Relaxed structures: P-3m1 MgO2H2(0001) on P-3m1 BaMg2Bi2(0001)

7 cells of MgO2H2(0001) on 3 of BaMg2Bi2(0001), with [1-540] along [1-100]; the film is strained by +2.0% and +2.0% in the plane and −0.5% along its normal. The learned potential PET-MAD placed the film on the substrate, for up to three pairs of terminations. DFT then relaxed up to 6 Å on each side of the interface, with the rest of the substrate held and the rest of the film rigid, and the same atoms of each slab alone.

The interface (9 Ba, 18 Bi, 56 H, 46 Mg and 56 O atoms), relaxed in r2SCAN+rVV10:
185
Lattice="0 8.4186 0 -7.2907 -4.2093 0 0 0 56" pbc="T T F"
Mg -4.864 -2.804 7.156
Mg -2.433 1.406 7.156
Mg -0.003 5.615 7.156
Bi -2.431 -1.402 7.709
Bi -4.861 2.807 7.709
Bi -0.001 2.807 7.709
Ba -7.288 -4.205 10.009
Ba -4.858 0.004 10.009
Ba -2.428 4.213 10.009
Bi -4.861 -2.806 12.212
Bi -2.43 1.403 12.212
Bi 0 5.612 12.212
Mg -2.43 -1.403 13.144
Mg -4.861 2.806 13.144
Mg 0 2.806 13.144
Mg -4.861 -2.806 15.158
Mg -2.43 1.403 15.158
Mg 0 5.612 15.158
Bi -2.43 -1.403 16.09
Bi -4.861 2.806 16.09
Bi 0 2.806 16.09
Ba -4.861 0 18.275
Ba 0 0 18.275
Ba -2.43 4.209 18.275
Bi -4.861 -2.806 20.46
Bi -2.43 1.403 20.46
Bi 0 5.612 20.46
Mg -2.43 -1.403 21.392
Mg -4.861 2.806 21.392
Mg 0 2.806 21.392
Mg -4.861 -2.806 23.407
Mg -2.43 1.403 23.407
Mg 0 5.612 23.407
Bi -2.43 -1.403 24.338
Bi -4.861 2.806 24.338
Bi 0 2.806 24.338
Ba -7.28 -4.198 26.541
Ba -4.87 0.016 26.53
Ba -2.425 4.164 26.536
Bi -7.255 1.356 28.739
Bi -4.864 5.604 28.715
Bi -2.465 1.434 28.856
Mg -2.403 6.988 29.227
Mg -7.252 -1.464 29.826
Mg -4.947 2.888 29.833
H -1.575 0.094 31.19
H -4.556 0.29 31.153
H -2.523 2.665 31.204
H -0.522 5.199 31.204
H -3.745 5.688 31.176
H -6.045 -2.592 31.3
H -6.617 3.183 31.34
O -6.711 -2.095 31.823
O -5.744 3.223 31.776
O -1.499 -0.223 32.107
O -4.635 0.343 32.113
O -3.634 5.765 32.14
O -2.582 2.789 32.167
O -0.518 5.146 32.177
Mg -7.144 -3.808 33.137
Mg -4.974 -1.417 33.106
Mg -2.931 0.972 33.122
Mg -6.05 1.518 33.067
Mg -3.937 3.99 33.124
Mg -1.89 6.384 33.093
Mg -0.896 3.421 33.17
O -6.397 -0.289 34.126
O -4.361 2.195 34.111
O -5.398 5.155 34.068
O -0.119 7.005 34.111
O -3.26 -0.826 34.171
O -1.17 1.608 34.156
O -2.257 4.599 34.214
H -5.424 5.118 35.03
H -3.236 -0.859 35.132
H -6.372 -0.272 35.087
H -1.132 1.616 35.118
H -4.399 2.207 35.072
H -0.12 6.995 35.073
H -2.266 4.599 35.175
H -6.725 -2.015 35.718
H -1.54 -0.225 35.717
H -4.627 0.362 35.718
H -2.597 2.766 35.717
H -5.728 3.356 35.718
H -0.509 5.176 35.717
H -3.637 5.779 35.717
O -6.749 -2.036 36.679
O -1.541 -0.232 36.679
O -4.666 0.369 36.679
O -2.583 2.775 36.679
O -5.707 3.376 36.679
O -0.5 5.18 36.679
O -3.624 5.781 36.679
Mg -7.096 -3.84 37.702
Mg -5.013 -1.435 37.702
Mg -2.93 0.971 37.702
Mg -6.054 1.572 37.702
Mg -0.847 3.376 37.702
Mg -3.971 3.977 37.702
Mg -1.888 6.383 37.702
O -3.276 -0.834 38.724
O -6.401 -0.232 38.724
O -1.193 1.572 38.724
O -4.318 2.173 38.724
O -2.235 4.579 38.724
O -5.36 5.18 38.724
O -0.152 6.984 38.724
H -3.277 -0.834 39.69
H -6.402 -0.233 39.69
H -1.194 1.571 39.69
H -4.319 2.173 39.69
H -2.235 4.578 39.69
H -5.36 5.179 39.69
H -0.152 6.983 39.69
H -6.749 -2.037 40.261
H -1.542 -0.233 40.261
H -4.666 0.369 40.261
H -2.583 2.774 40.261
H -5.708 3.375 40.261
H -0.5 5.179 40.261
H -3.625 5.78 40.261
O -6.749 -2.036 41.227
O -1.541 -0.232 41.227
O -4.666 0.369 41.227
O -2.583 2.775 41.227
O -5.707 3.376 41.227
O -0.5 5.18 41.227
O -3.624 5.781 41.227
Mg -7.096 -3.84 42.25
Mg -5.013 -1.435 42.25
Mg -2.93 0.971 42.25
Mg -6.054 1.572 42.25
Mg -0.847 3.376 42.25
Mg -3.971 3.977 42.25
Mg -1.888 6.383 42.25
O -3.276 -0.834 43.273
O -6.401 -0.232 43.273
O -1.193 1.572 43.273
O -4.318 2.173 43.273
O -2.235 4.579 43.273
O -5.36 5.18 43.273
O -0.152 6.984 43.273
H -3.277 -0.834 44.238
H -6.402 -0.233 44.238
H -1.194 1.571 44.238
H -4.319 2.173 44.238
H -2.235 4.578 44.238
H -5.36 5.179 44.238
H -0.152 6.983 44.238
H -6.749 -2.04 44.863
H -1.541 -0.236 44.863
H -4.666 0.365 44.863
H -2.583 2.77 44.863
H -5.708 3.372 44.863
H -0.5 5.176 44.863
H -3.625 5.777 44.863
O -6.744 -2.041 45.822
O -1.536 -0.237 45.822
O -4.661 0.365 45.822
O -2.578 2.77 45.822
O -5.702 3.371 45.822
O -0.495 5.175 45.822
O -3.619 5.777 45.822
Mg -7.094 -3.844 46.854
Mg -5.011 -1.439 46.854
Mg -2.927 0.967 46.854
Mg -6.052 1.568 46.854
Mg -0.844 3.372 46.854
Mg -3.969 3.974 46.854
Mg -1.886 6.379 46.854
O -3.274 -0.838 47.861
O -6.399 -0.236 47.861
O -1.191 1.568 47.861
O -4.316 2.169 47.861
O -2.232 4.574 47.861
O -5.357 5.176 47.861
O -0.149 6.98 47.861
H -3.269 -0.841 48.817
H -6.394 -0.24 48.817
H -1.186 1.564 48.817
H -4.311 2.166 48.817
H -2.227 4.571 48.817
H -5.352 5.172 48.817
H -0.144 6.976 48.817

The strained slab of P-3m1 MgO2H2(0001) alone (56 H, 28 Mg and 56 O atoms), relaxed in r2SCAN+rVV10:
140
Lattice="0 8.4186 0 -7.2907 -4.2093 0 0 0 30.72" pbc="T T F"
H -6.742 -2.044 6.516
H -1.534 -0.24 6.516
H -4.659 0.361 6.516
H -2.576 2.767 6.516
H -5.7 3.368 6.516
H -0.493 5.172 6.516
H -3.617 5.773 6.516
O -6.743 -2.042 7.473
O -1.535 -0.238 7.473
O -4.66 0.363 7.473
O -2.577 2.768 7.473
O -5.701 3.369 7.473
O -0.493 5.173 7.473
O -3.618 5.775 7.473
Mg -7.09 -3.846 8.49
Mg -5.007 -1.441 8.49
Mg -2.924 0.964 8.49
Mg -6.048 1.566 8.49
Mg -0.841 3.369 8.49
Mg -3.965 3.971 8.49
Mg -1.882 6.376 8.49
O -3.271 -0.84 9.518
O -6.396 -0.239 9.518
O -1.188 1.565 9.518
O -4.312 2.167 9.518
O -2.229 4.572 9.518
O -5.354 5.173 9.518
O -0.146 6.977 9.518
H -3.271 -0.841 10.48
H -6.396 -0.24 10.48
H -1.188 1.564 10.48
H -4.312 2.166 10.48
H -2.229 4.571 10.48
H -5.354 5.172 10.48
H -0.146 6.976 10.48
H -6.742 -2.045 11.102
H -1.535 -0.241 11.102
H -4.659 0.36 11.102
H -2.576 2.766 11.102
H -5.701 3.367 11.102
H -0.493 5.171 11.102
H -3.618 5.772 11.102
O -6.742 -2.046 12.064
O -1.535 -0.242 12.064
O -4.659 0.36 12.064
O -2.576 2.765 12.064
O -5.701 3.366 12.064
O -0.493 5.17 12.064
O -3.618 5.772 12.064
Mg -7.089 -3.85 13.087
Mg -5.006 -1.444 13.087
Mg -2.923 0.961 13.087
Mg -6.048 1.562 13.087
Mg -0.84 3.366 13.087
Mg -3.965 3.968 13.087
Mg -1.882 6.373 13.087
O -3.27 -0.843 14.11
O -6.395 -0.242 14.11
O -1.187 1.562 14.11
O -4.311 2.164 14.11
O -2.228 4.569 14.11
O -5.353 5.17 14.11
O -0.145 6.974 14.11
H -3.271 -0.844 15.075
H -6.395 -0.242 15.075
H -1.188 1.562 15.075
H -4.312 2.163 15.075
H -2.229 4.568 15.075
H -5.354 5.17 15.075
H -0.146 6.974 15.075
H -6.743 -2.046 15.647
H -1.535 -0.242 15.647
H -4.66 0.359 15.647
H -2.577 2.764 15.647
H -5.701 3.366 15.647
H -0.494 5.17 15.647
H -3.618 5.771 15.647
O -6.742 -2.046 16.612
O -1.535 -0.242 16.612
O -4.659 0.36 16.612
O -2.576 2.765 16.612
O -5.701 3.366 16.612
O -0.493 5.17 16.612
O -3.618 5.772 16.612
Mg -7.089 -3.85 17.635
Mg -5.006 -1.444 17.635
Mg -2.923 0.961 17.635
Mg -6.048 1.562 17.635
Mg -0.84 3.366 17.635
Mg -3.965 3.968 17.635
Mg -1.882 6.373 17.635
O -3.27 -0.843 18.658
O -6.395 -0.242 18.658
O -1.187 1.562 18.658
O -4.311 2.164 18.658
O -2.228 4.569 18.658
O -5.353 5.17 18.658
O -0.145 6.974 18.658
H -3.271 -0.844 19.624
H -6.395 -0.242 19.624
H -1.188 1.562 19.624
H -4.312 2.163 19.624
H -2.229 4.568 19.624
H -5.354 5.17 19.624
H -0.146 6.974 19.624
H -6.743 -2.05 20.248
H -1.535 -0.246 20.248
H -4.66 0.356 20.248
H -2.577 2.761 20.248
H -5.701 3.362 20.248
H -0.494 5.166 20.248
H -3.618 5.768 20.248
O -6.738 -2.05 21.208
O -1.53 -0.246 21.208
O -4.655 0.355 21.208
O -2.571 2.76 21.208
O -5.696 3.362 21.208
O -0.489 5.165 21.208
O -3.613 5.767 21.208
Mg -7.087 -3.853 22.239
Mg -5.004 -1.448 22.239
Mg -2.921 0.957 22.239
Mg -6.046 1.559 22.239
Mg -0.838 3.363 22.239
Mg -3.963 3.964 22.239
Mg -1.879 6.369 22.239
O -3.268 -0.847 23.247
O -6.392 -0.246 23.247
O -1.185 1.558 23.247
O -4.309 2.159 23.247
O -2.226 4.565 23.247
O -5.351 5.166 23.247
O -0.143 6.97 23.247
H -3.263 -0.851 24.202
H -6.387 -0.249 24.202
H -1.179 1.555 24.202
H -4.304 2.156 24.202
H -2.221 4.561 24.202
H -5.346 5.163 24.202
H -0.138 6.967 24.202
